Relaxed surfaces of CsC9Ta6Nb12O6 (P-31m)

Miller indices refer to the conventional cell with roughly a = 5.4 Å, c = 19.8 Å. A slab's termination, or an adsorbate's site, needn't be the most stable one. Unless it was free, the lattice is the bulk crystal's, which may come from another functional.

A (0001) slab (18 C, 2 Cs, 24 Nb, 12 O and 12 Ta atoms), relaxed in r2SCAN:
68
Lattice="5.4134 0 0 0 9.3763 0 0 0 36.0977" pbc="T T F"
Cs 5.413 0 8.493
O 1.8 0 10.722
O 4.516 1.544 10.727
O 4.516 7.832 10.727
O 1.8 3.113 10.752
O 4.508 4.688 10.756
O 1.8 6.264 10.752
Nb 3.612 3.126 11.843
Nb 0.907 4.688 11.838
Nb 3.612 6.25 11.843
Nb 3.593 0 11.885
Nb 0.908 1.574 11.883
Nb 0.908 7.802 11.883
C 5.41 0 13.129
C 2.708 1.568 13.127
C 5.412 3.13 13.115
C 2.709 4.688 13.104
C 5.412 6.246 13.115
C 2.708 7.809 13.127
Nb 1.801 0 14.322
Nb 4.508 1.566 14.317
Nb 1.806 3.128 14.309
Nb 4.514 4.688 14.304
Nb 1.806 6.248 14.309
Nb 4.508 7.81 14.317
Ta 3.612 0 16.814
Ta 0.904 1.563 16.814
Ta 3.609 3.127 16.813
Ta 0.901 4.688 16.812
Ta 3.609 6.25 16.813
Ta 0.904 7.813 16.814
C 0.002 0 18.049
C 2.707 1.563 18.049
C 5.413 3.125 18.049
C 2.705 4.688 18.049
C 5.413 6.251 18.049
C 2.707 7.814 18.049
Ta 1.805 0 19.285
Ta 4.511 1.562 19.285
Ta 1.803 3.125 19.284
Ta 4.508 4.688 19.284
Ta 1.803 6.252 19.284
Ta 4.511 7.815 19.285
Nb 3.606 0 21.794
Nb 0.901 1.56 21.789
Nb 3.613 3.122 21.78
Nb 0.906 4.688 21.776
Nb 3.613 6.254 21.78
Nb 0.901 7.817 21.789
C 5.411 0 22.993
C 2.708 1.558 22.983
C 5.412 3.12 22.971
C 2.71 4.688 22.969
C 5.412 6.256 22.971
C 2.708 7.818 22.983
Nb 1.799 3.114 24.215
Nb 4.527 4.688 24.213
Nb 1.799 6.262 24.215
Nb 1.8 0 24.259
Nb 4.509 1.562 24.254
Nb 4.509 7.814 24.254
O 3.612 0 25.342
O 0.907 1.576 25.345
O 0.907 7.801 25.345
O 3.604 3.144 25.37
O 0.907 4.688 25.376
O 3.604 6.233 25.37
Cs 2.707 4.688 27.604

A (2-1-12) slab (36 C, 4 Cs, 48 Nb, 24 O and 24 Ta atoms), relaxed in r2SCAN:
136
Lattice="9.3763 0 0 0 20.4473 0 0 0 29.0437" pbc="T T F"
O 3.089 7.134 8.112
O 6.287 7.134 8.112
O 0 7.483 8.617
Nb 4.688 6.204 8.996
Nb 1.573 6.302 8.99
Nb 7.803 6.302 8.99
C 0 4.77 9.223
C 3.15 4.717 9.335
C 6.226 4.717 9.335
Nb 1.552 3.446 9.936
Nb 7.825 3.446 9.936
Nb 4.688 3.399 9.968
Ta 0 0.781 10.272
Ta 3.127 0.776 10.272
Ta 6.25 0.776 10.272
C 1.565 19.766 10.507
C 4.688 19.762 10.505
C 7.812 19.766 10.507
Cs 0 9.413 10.832
O 1.562 6.846 10.887
O 4.688 6.832 10.85
O 7.814 6.846 10.887
Ta 0 18.413 11.176
Ta 3.125 18.407 11.176
Ta 6.251 18.407 11.176
Nb 1.561 15.774 11.413
Nb 4.688 15.769 11.404
Nb 7.815 15.774 11.413
Nb 0 5.429 11.492
Nb 3.117 5.447 11.485
Nb 6.26 5.447 11.485
C 0 14.364 11.737
C 3.127 14.367 11.732
C 6.249 14.367 11.732
C 1.56 4.016 11.988
C 4.688 4.029 11.997
C 7.816 4.016 11.988
Nb 0 2.633 12.539
Nb 3.124 2.639 12.537
Nb 6.253 2.639 12.537
Nb 1.574 12.999 12.465
Nb 4.688 12.995 12.459
Nb 7.803 12.999 12.465
Ta 1.563 0.019 12.729
Ta 4.688 0.016 12.726
Ta 7.814 0.019 12.729
O 0 11.588 12.891
O 3.129 11.584 12.889
O 6.247 11.584 12.889
Cs 4.688 8.818 13.211
C 0 19.031 13.237
C 3.125 19.029 13.236
C 6.251 19.029 13.236
O 0 6.076 13.534
O 3.134 6.085 13.544
O 6.242 6.085 13.544
Ta 1.561 17.595 13.736
Ta 4.688 17.591 13.735
Ta 7.815 17.595 13.736
Nb 0 15.011 13.95
Nb 3.124 15.008 13.944
Nb 6.252 15.008 13.944
Nb 1.57 4.747 14.068
Nb 4.688 4.748 14.09
Nb 7.806 4.747 14.068
C 1.564 13.598 14.455
C 4.688 13.595 14.453
C 7.812 13.598 14.455
C 0 3.269 14.591
C 3.124 3.267 14.589
C 6.252 3.267 14.589
Nb 0 12.116 14.954
Nb 3.118 12.117 14.976
Nb 6.258 12.117 14.976
Nb 1.564 1.856 15.1
Nb 4.688 1.854 15.094
Nb 7.812 1.856 15.1
Ta 0 19.72 15.308
Ta 3.127 19.717 15.307
Ta 6.25 19.717 15.307
O 1.554 10.78 15.5
O 4.688 10.788 15.51
O 7.822 10.78 15.5
Cs 0 8.047 15.832
C 1.563 18.283 15.808
C 4.688 18.28 15.807
C 7.814 18.283 15.808
O 1.559 5.28 16.155
O 4.688 5.276 16.153
O 7.817 5.28 16.155
Ta 0 16.848 16.318
Ta 3.126 16.845 16.315
Ta 6.251 16.845 16.315
Nb 1.565 14.225 16.507
Nb 4.688 14.231 16.504
Nb 7.812 14.225 16.507
Nb 0 3.869 16.584
Nb 3.115 3.866 16.579
Nb 6.262 3.866 16.579
C 0 12.835 17.046
C 3.128 12.848 17.056
C 6.249 12.848 17.056
C 1.561 2.498 17.311
C 4.688 2.5 17.306
C 7.815 2.498 17.311
Nb 0 1.095 17.64
Nb 3.127 1.091 17.631
Nb 6.249 1.091 17.631
Nb 1.572 11.417 17.559
Nb 4.688 11.435 17.551
Nb 7.805 11.417 17.559
Ta 1.563 18.904 17.868
Ta 4.688 18.898 17.868
Ta 7.813 18.904 17.868
Cs 4.688 7.452 18.211
O 0 10.032 18.193
O 3.126 10.019 18.156
O 6.25 10.019 18.156
C 0 17.55 18.539
C 3.124 17.545 18.537
C 6.253 17.545 18.537
Ta 1.562 16.088 18.772
Ta 4.688 16.084 18.772
Ta 7.815 16.088 18.772
Nb 3.137 13.418 19.108
Nb 6.24 13.418 19.108
Nb 0 13.465 19.075
C 1.538 12.147 19.708
C 7.838 12.147 19.708
C 4.688 12.095 19.821
Nb 0 10.66 20.047
Nb 3.115 10.562 20.053
Nb 6.261 10.562 20.053
O 4.688 9.381 20.427
O 1.599 9.731 20.932
O 7.778 9.731 20.932

A (2-1-13) slab (45 C, 5 Cs, 60 Nb, 30 O and 30 Ta atoms), relaxed in r2SCAN with the first 65 atoms held:
170
Lattice="9.3763 0 0 4.6882 21.3243 0 0 0 29.1693" pbc="T T F"
Nb 4.688 15.116 12.326
Nb 7.814 15.116 12.326
Nb 10.939 15.116 12.326
Ta 6.251 17.776 12.445
Ta 9.376 17.776 12.445
Ta 12.502 17.776 12.445
C 3.125 13.673 12.707
C 6.251 13.673 12.707
C 9.376 13.668 12.705
Nb 4.688 12.168 13.056
Nb 7.808 12.164 13.065
Nb 10.945 12.164 13.065
O 3.13 5.388 13.196
O 6.246 5.388 13.196
O 9.376 5.385 13.203
Cs 4.688 8.085 13.333
O 3.13 10.782 13.471
O 6.246 10.782 13.471
O 9.376 10.785 13.464
Nb 1.569 4.006 13.601
Nb 4.688 4.002 13.611
Nb 7.808 4.006 13.601
C 3.125 2.498 13.96
C 6.251 2.498 13.96
C 9.376 2.502 13.961
Ta 4.688 19.719 14.221
Ta 7.814 19.719 14.221
Ta 10.939 19.719 14.221
Nb 1.563 1.055 14.341
Nb 4.688 1.055 14.341
Nb 7.814 1.055 14.341
C 6.251 18.232 14.585
C 9.376 18.232 14.585
C 12.502 18.232 14.585
Nb 3.125 14.086 14.829
Nb 6.251 14.086 14.829
Nb 9.376 14.086 14.828
Ta 4.688 16.745 14.948
Ta 7.814 16.745 14.948
Ta 10.939 16.745 14.948
C 4.688 12.638 15.208
C 7.814 12.642 15.21
C 10.939 12.642 15.21
Nb 3.119 11.134 15.568
Nb 6.257 11.134 15.568
Nb 9.376 11.138 15.558
O 1.558 4.358 15.698
O 4.688 4.355 15.705
O 7.818 4.358 15.698
Cs 9.376 7.055 15.836
O 4.688 9.755 15.967
O 7.818 9.752 15.974
O 10.935 9.752 15.974
Nb 3.119 2.976 16.104
Nb 6.257 2.976 16.104
Nb 9.376 2.972 16.114
C 1.563 1.467 16.462
C 4.688 1.472 16.464
C 7.814 1.467 16.462
Ta 6.251 18.688 16.724
Ta 9.376 18.688 16.724
Ta 12.502 18.688 16.724
Nb 3.125 0.024 16.844
Nb 6.251 0.024 16.844
Nb 9.376 0.024 16.844
O 3.117 7.236 8.152
O 6.259 7.236 8.152
O 9.376 7.284 8.32
Cs 4.688 9.661 8.549
C 3.125 4.515 8.828
C 6.252 4.515 8.828
C 9.376 4.552 8.847
Nb 4.688 5.985 8.763
Nb 1.585 6.101 8.75
Nb 7.792 6.101 8.75
Nb 1.561 3.151 9.344
Nb 7.815 3.151 9.344
Ta 3.124 0.439 9.407
Ta 6.252 0.439 9.407
Ta 9.376 0.446 9.404
Nb 4.688 3.126 9.357
C 6.252 20.289 9.467
C 9.376 20.288 9.466
C 12.501 20.289 9.467
Nb 6.251 16.194 9.935
Nb 9.376 16.195 9.932
Nb 12.502 16.194 9.935
Ta 4.688 18.867 9.987
Ta 7.813 18.862 9.986
Ta 10.94 18.862 9.986
C 4.688 14.745 10.074
C 7.814 14.748 10.073
C 10.939 14.748 10.073
Nb 9.376 13.3 10.648
O 1.565 6.421 10.677
O 4.688 6.408 10.684
O 7.811 6.421 10.677
Nb 3.12 13.295 10.651
Nb 6.256 13.295 10.651
Cs 9.376 9.122 10.871
O 4.688 11.845 10.921
O 7.817 11.847 10.935
O 10.935 11.847 10.935
Nb 3.119 4.962 11.106
Nb 6.257 4.962 11.106
Nb 9.376 4.958 11.123
C 1.558 3.487 11.449
C 7.818 3.487 11.449
C 4.688 3.489 11.457
Ta 6.251 20.751 11.75
Ta 9.376 20.752 11.748
Ta 12.501 20.751 11.75
Nb 3.121 2.055 11.844
Nb 6.255 2.055 11.844
Nb 9.376 2.054 11.84
C 4.688 19.254 12.102
C 7.813 19.253 12.101
C 10.939 19.253 12.101
C 4.688 17.213 17.067
C 7.813 17.213 17.068
C 10.94 17.213 17.068
Nb 4.688 13.092 17.321
Nb 7.809 13.09 17.322
Nb 10.944 13.09 17.322
Ta 6.251 15.718 17.42
Ta 9.376 15.72 17.423
Ta 12.502 15.718 17.42
C 3.129 11.659 17.72
C 6.248 11.659 17.72
C 9.376 11.652 17.713
Nb 4.688 10.193 18.061
Nb 7.804 10.183 18.072
Nb 10.949 10.183 18.072
O 3.138 3.285 18.214
O 6.239 3.285 18.214
O 9.376 3.265 18.201
Cs 4.688 5.979 18.372
Nb 4.688 1.84 18.519
Nb 1.563 1.86 18.516
Nb 7.814 1.86 18.516
O 3.126 8.736 18.533
O 6.251 8.736 18.533
O 9.376 8.748 18.56
C 3.127 0.393 19.093
C 6.25 0.393 19.093
C 9.376 0.401 19.087
Ta 4.688 17.606 19.181
Ta 7.812 17.612 19.183
Ta 10.94 17.612 19.183
Nb 6.25 20.28 19.238
Nb 9.376 20.273 19.242
Nb 12.502 20.28 19.238
C 6.252 16.186 19.7
C 9.376 16.19 19.702
C 12.5 16.186 19.7
Nb 3.138 12.012 19.822
Nb 6.238 12.012 19.822
Nb 9.376 12.065 19.798
Ta 4.688 14.708 19.766
Ta 7.816 14.711 19.767
Ta 10.937 14.711 19.767
C 7.835 10.688 20.287
C 10.917 10.688 20.287
C 4.688 10.62 20.393
Nb 3.119 9.065 20.466
Nb 6.257 9.065 20.466
Nb 9.376 9.168 20.469
O 4.688 7.869 20.747
O 7.782 8.163 21.252
O 10.97 8.163 21.252

A (2-1-11) slab (36 C, 4 Cs, 48 Nb, 24 O and 24 Ta atoms), relaxed in r2SCAN with the first 75 atoms held:
136
Lattice="9.3763 0 0 4.6882 19.9026 0 0 0 31.3793" pbc="T T F"
Nb 6.251 15.583 12.946
Nb 9.376 15.583 12.946
Nb 12.502 15.583 12.946
Cs 4.688 9.399 13.008
Nb 3.125 3.216 13.07
Nb 6.251 3.216 13.07
Nb 9.376 3.216 13.07
Ta 1.563 0.611 13.623
Ta 4.688 0.611 13.623
Ta 7.814 0.611 13.623
O 3.13 6.754 13.553
O 6.246 6.754 13.553
O 9.376 6.753 13.561
C 4.688 14.277 13.678
C 7.814 14.281 13.678
C 10.939 14.281 13.678
Nb 1.569 5.519 14.293
Nb 4.688 5.517 14.304
Nb 7.808 5.519 14.293
C 4.688 19.166 14.349
C 7.814 19.166 14.349
C 10.939 19.166 14.349
Nb 3.119 12.912 14.404
Nb 6.257 12.912 14.404
Nb 9.376 12.913 14.394
C 3.125 4.149 15.019
C 6.251 4.149 15.019
C 9.376 4.154 15.02
O 4.688 11.677 15.137
O 7.818 11.676 15.145
O 10.935 11.676 15.145
Ta 6.251 17.819 15.075
Ta 9.376 17.819 15.075
Ta 12.502 17.819 15.075
Nb 4.688 15.214 15.628
Nb 7.814 15.214 15.628
Nb 10.939 15.214 15.628
Cs 9.376 9.031 15.69
Nb 1.563 2.848 15.751
Nb 4.688 2.848 15.752
Nb 7.814 2.848 15.751
O 1.558 6.386 16.235
O 4.688 6.385 16.242
O 7.818 6.386 16.235
Ta 3.125 0.243 16.305
Ta 6.251 0.243 16.305
Ta 9.376 0.243 16.305
C 6.251 13.913 16.36
C 9.376 13.908 16.359
C 12.502 13.913 16.36
Nb 9.376 5.149 16.985
Nb 3.119 5.151 16.975
Nb 6.257 5.151 16.975
C 6.251 18.798 17.03
C 9.376 18.798 17.03
C 12.502 18.798 17.03
Nb 4.688 12.545 17.076
Nb 7.808 12.543 17.086
Nb 10.945 12.543 17.086
C 1.563 3.781 17.701
C 4.688 3.786 17.702
C 7.814 3.781 17.701
O 3.13 11.308 17.826
O 6.246 11.308 17.826
O 9.376 11.309 17.819
Ta 4.688 17.451 17.756
Ta 7.814 17.451 17.756
Ta 10.939 17.451 17.756
Nb 6.251 14.846 18.309
Nb 9.376 14.846 18.309
Nb 12.502 14.846 18.309
Nb 3.125 2.48 18.433
Nb 6.251 2.48 18.433
Nb 9.376 2.48 18.433
Cs 4.688 8.663 18.371
O 3.129 7.152 8.164
O 6.248 7.152 8.164
O 9.376 7.277 8.269
Nb 1.562 6.224 9.049
Nb 7.814 6.224 9.049
Nb 4.688 6.302 9.029
C 9.376 4.783 9.527
C 3.134 4.795 9.576
C 6.242 4.795 9.576
Cs 9.376 9.646 9.695
Nb 1.557 3.581 10.4
Nb 4.688 3.594 10.398
Nb 7.819 3.581 10.4
O 4.688 7.118 10.808
O 7.827 7.111 10.801
O 10.926 7.111 10.801
Ta 3.127 0.995 11.109
Ta 6.249 0.995 11.109
Ta 9.376 0.992 11.108
Nb 3.119 5.814 11.621
Nb 6.258 5.814 11.621
Nb 9.376 5.814 11.626
C 6.251 19.476 11.556
C 9.376 19.475 11.558
C 12.501 19.476 11.556
C 1.563 4.487 12.334
C 4.688 4.493 12.332
C 7.813 4.487 12.334
Ta 4.688 18.217 12.415
Ta 7.814 18.218 12.414
Ta 10.939 18.218 12.414
C 4.688 13.568 19.05
C 7.824 13.574 19.048
C 10.929 13.574 19.048
Ta 6.25 19.74 18.969
Ta 9.376 19.738 18.969
Ta 12.502 19.74 18.969
Nb 3.109 12.247 19.763
Nb 6.267 12.247 19.763
Nb 9.376 12.213 19.752
C 4.688 18.48 19.826
C 7.815 18.483 19.826
C 10.938 18.483 19.826
Ta 6.255 17.061 20.267
Ta 9.376 17.061 20.281
Ta 12.497 17.061 20.267
O 4.688 10.933 20.509
O 7.814 10.978 20.597
O 10.938 10.978 20.597
Nb 4.688 14.427 21.005
Nb 7.8 14.471 20.976
Nb 10.952 14.471 20.976
C 9.376 13.292 21.661
C 3.123 13.236 21.88
C 6.253 13.236 21.88
Nb 4.688 11.712 22.305
Nb 7.768 11.781 22.375
Nb 10.984 11.781 22.375
O 3.113 10.748 23.049
O 6.264 10.748 23.049
O 9.376 11.387 23.466

A (2-1-11) slab (36 C, 4 Cs, 48 Nb, 24 O and 24 Ta atoms), relaxed in r2SCAN with the first 59 atoms held:
136
Lattice="9.3763 0 0 4.6882 19.9026 0 0 0 28.6977" pbc="T T F"
C 1.563 4.517 12.338
C 4.688 4.522 12.339
C 7.814 4.517 12.338
Ta 4.688 18.187 12.393
Ta 7.814 18.187 12.393
Ta 10.939 18.187 12.393
O 3.13 12.044 12.463
O 6.246 12.044 12.463
O 9.376 12.045 12.455
Nb 6.251 15.583 12.946
Nb 9.376 15.583 12.946
Nb 12.502 15.583 12.946
Cs 4.688 9.399 13.008
Nb 3.125 3.216 13.07
Nb 6.251 3.216 13.07
Nb 9.376 3.216 13.07
Ta 1.563 0.611 13.623
Ta 4.688 0.611 13.623
Ta 7.814 0.611 13.623
O 3.13 6.754 13.553
O 6.246 6.754 13.553
O 9.376 6.753 13.561
C 4.688 14.277 13.678
C 7.814 14.281 13.678
C 10.939 14.281 13.678
Nb 1.569 5.519 14.293
Nb 4.688 5.517 14.304
Nb 7.808 5.519 14.293
C 4.688 19.166 14.349
C 7.814 19.166 14.349
C 10.939 19.166 14.349
Nb 3.119 12.912 14.404
Nb 6.257 12.912 14.404
Nb 9.376 12.913 14.394
C 3.125 4.149 15.019
C 6.251 4.149 15.019
C 9.376 4.154 15.02
O 4.688 11.677 15.137
O 7.818 11.676 15.145
O 10.935 11.676 15.145
Ta 6.251 17.819 15.075
Ta 9.376 17.819 15.075
Ta 12.502 17.819 15.075
Nb 4.688 15.214 15.628
Nb 7.814 15.214 15.628
Nb 10.939 15.214 15.628
Cs 9.376 9.031 15.69
Nb 1.563 2.848 15.751
Nb 4.688 2.848 15.752
Nb 7.814 2.848 15.751
O 1.558 6.386 16.235
O 4.688 6.385 16.242
O 7.818 6.386 16.235
Ta 3.125 0.243 16.305
Ta 6.251 0.243 16.305
Ta 9.376 0.243 16.305
C 6.251 13.913 16.36
C 9.376 13.908 16.359
C 12.502 13.913 16.36
O 3.081 6.963 8.014
O 6.295 6.963 8.014
O 9.376 7.431 8.515
Nb 1.574 6.305 9.029
Nb 7.802 6.305 9.029
Nb 4.688 6.187 9.051
C 9.376 4.821 9.486
C 3.152 4.774 9.605
C 6.224 4.774 9.605
Nb 1.551 3.614 10.393
Nb 4.688 3.565 10.434
Nb 7.825 3.614 10.393
Cs 9.376 9.648 10.526
Nb 4.688 15.956 10.477
Nb 7.816 15.956 10.482
Nb 10.937 15.956 10.482
O 4.688 7.103 10.79
O 7.81 7.128 10.83
O 10.942 7.128 10.83
C 6.249 14.617 10.858
C 9.376 14.61 10.859
C 12.504 14.617 10.858
Ta 3.126 0.995 11.103
Ta 6.251 0.995 11.103
Ta 9.376 1.001 11.107
Nb 3.117 5.838 11.615
Nb 6.259 5.838 11.615
Nb 9.376 5.821 11.633
C 6.252 19.505 11.58
C 9.376 19.503 11.577
C 12.501 19.505 11.58
Nb 4.688 13.387 11.791
Nb 7.804 13.386 11.794
Nb 10.948 13.386 11.794
Nb 3.115 5.041 16.903
Nb 6.261 5.041 16.903
Nb 9.376 5.041 16.909
Nb 7.795 12.564 17.042
Nb 10.958 12.564 17.042
C 6.251 18.809 16.995
C 9.376 18.808 16.996
C 12.501 18.809 16.995
Nb 4.688 12.581 17.053
Ta 4.688 17.425 17.711
Ta 7.814 17.422 17.709
Ta 10.939 17.422 17.709
C 1.561 3.792 17.836
C 4.688 3.797 17.834
C 7.815 3.792 17.836
O 3.124 11.245 17.81
O 6.252 11.245 17.81
O 9.376 11.251 17.859
Cs 4.688 8.724 18.146
Nb 3.126 2.422 18.315
Nb 6.25 2.422 18.315
Nb 9.376 2.426 18.321
Nb 9.376 14.793 18.34
Nb 6.245 14.795 18.372
Nb 12.507 14.795 18.372
Ta 6.254 19.719 18.943
Ta 9.376 19.721 18.947
Ta 12.499 19.719 18.943
C 7.839 13.501 19.042
C 10.913 13.501 19.042
C 4.688 13.48 19.199
Nb 3.148 12.033 19.62
Nb 6.228 12.033 19.62
Nb 9.376 12.065 19.628
C 4.688 18.497 19.787
C 7.81 18.486 19.789
C 10.943 18.486 19.789
Ta 6.241 17.102 20.13
Ta 9.376 17.113 20.123
Ta 12.511 17.102 20.13
O 4.688 10.882 20.166
O 7.796 11.306 20.587
O 10.956 11.306 20.587

A (11-20) slab (36 C, 4 Cs, 48 Nb, 24 O and 24 Ta atoms), relaxed in r2SCAN:
136
Lattice="9.3763 0 0 0 19.7177 0 0 0 28.1141" pbc="T T F"
O 3.114 7.105 8.236
O 6.263 7.105 8.236
O 0 7.516 8.561
Ta 1.556 1.359 9.338
Ta 7.82 1.359 9.338
Nb 4.688 6.44 9.26
Nb 1.544 6.453 9.262
Nb 7.833 6.453 9.262
Nb 1.561 16.146 9.314
Nb 4.688 16.14 9.307
Nb 7.815 16.146 9.314
Ta 4.688 1.358 9.357
C 0 5.063 9.839
C 0 0.068 9.904
C 3.122 0.074 9.903
C 6.255 0.074 9.903
C 0 14.888 9.899
C 3.13 14.891 9.894
C 6.246 14.891 9.894
C 3.149 5.065 9.986
C 6.228 5.065 9.986
Cs 0 9.9 10.337
Nb 1.562 3.814 10.769
Nb 4.688 3.832 10.808
Nb 7.814 3.814 10.769
Ta 1.564 18.583 10.812
Ta 4.688 18.58 10.807
Ta 7.812 18.583 10.812
O 4.688 7.43 10.928
O 1.561 7.434 10.968
O 7.815 7.434 10.968
Nb 1.578 13.781 10.955
Nb 4.688 13.774 10.961
Nb 7.798 13.781 10.955
O 0 12.526 11.727
O 3.128 12.521 11.74
O 6.248 12.521 11.74
Ta 0 1.298 11.85
Ta 3.128 1.301 11.856
Ta 6.249 1.301 11.856
Nb 0 6.187 11.871
Nb 3.106 6.207 11.888
Nb 6.271 6.207 11.888
Nb 0 16.094 11.886
Nb 3.125 16.091 11.885
Nb 6.252 16.091 11.885
C 1.566 4.896 12.646
C 7.811 4.896 12.646
C 1.563 0.017 12.704
C 4.688 0.015 12.704
C 7.813 0.017 12.704
C 4.688 4.928 12.678
Cs 4.688 9.915 12.727
C 1.566 14.863 12.74
C 4.688 14.861 12.743
C 7.81 14.863 12.74
Nb 0 3.715 13.533
Nb 3.127 3.711 13.539
Nb 6.249 3.711 13.539
Nb 0 13.552 13.571
Nb 3.122 13.561 13.615
Nb 6.254 13.561 13.615
Ta 0 18.492 13.561
Ta 3.125 18.488 13.562
Ta 6.251 18.488 13.562
O 0 7.334 13.685
O 3.146 7.346 13.706
O 6.23 7.346 13.706
O 1.542 12.372 14.408
O 4.688 12.384 14.429
O 7.834 12.372 14.408
Nb 1.566 6.156 14.499
Nb 4.688 6.166 14.543
Nb 7.811 6.156 14.499
Ta 1.563 1.23 14.552
Ta 4.688 1.226 14.553
Ta 7.813 1.23 14.552
Nb 1.561 16.006 14.575
Nb 4.688 16.003 14.581
Nb 7.815 16.006 14.575
C 0 4.857 15.371
C 3.122 4.855 15.374
C 6.254 4.855 15.374
Cs 0 9.802 15.387
C 0 14.789 15.436
C 0 19.702 15.41
C 3.125 19.701 15.41
C 6.252 19.701 15.41
C 3.122 14.822 15.468
C 6.254 14.822 15.468
Nb 1.563 3.627 16.229
Nb 4.688 3.624 16.228
Nb 7.813 3.627 16.229
Nb 1.583 13.511 16.226
Nb 4.688 13.531 16.243
Nb 7.794 13.511 16.226
Ta 1.561 18.417 16.259
Ta 4.688 18.42 16.264
Ta 7.816 18.417 16.259
O 1.56 7.197 16.375
O 4.688 7.192 16.387
O 7.816 7.197 16.375
O 3.127 12.284 17.147
O 6.249 12.284 17.147
Nb 0 5.944 17.153
Nb 3.11 5.937 17.159
Nb 6.266 5.937 17.159
O 0 12.288 17.186
Ta 0 1.137 17.307
Ta 3.124 1.135 17.302
Ta 6.252 1.135 17.302
Nb 0 15.886 17.306
Nb 3.126 15.904 17.345
Nb 6.251 15.904 17.345
Cs 4.688 9.818 17.777
C 1.539 14.653 18.128
C 7.837 14.653 18.128
C 1.558 4.827 18.22
C 4.688 4.829 18.216
C 7.818 4.827 18.22
C 1.566 19.643 18.212
C 4.688 19.649 18.211
C 7.81 19.643 18.212
C 4.688 14.654 18.275
Nb 0 3.578 18.807
Nb 3.127 3.571 18.801
Nb 6.249 3.571 18.801
Ta 0 18.36 18.757
Ta 3.132 18.359 18.776
Ta 6.244 18.359 18.776
Nb 0 13.277 18.854
Nb 3.144 13.264 18.853
Nb 6.232 13.264 18.853
O 4.688 12.201 19.553
O 1.574 12.612 19.878
O 7.802 12.612 19.878
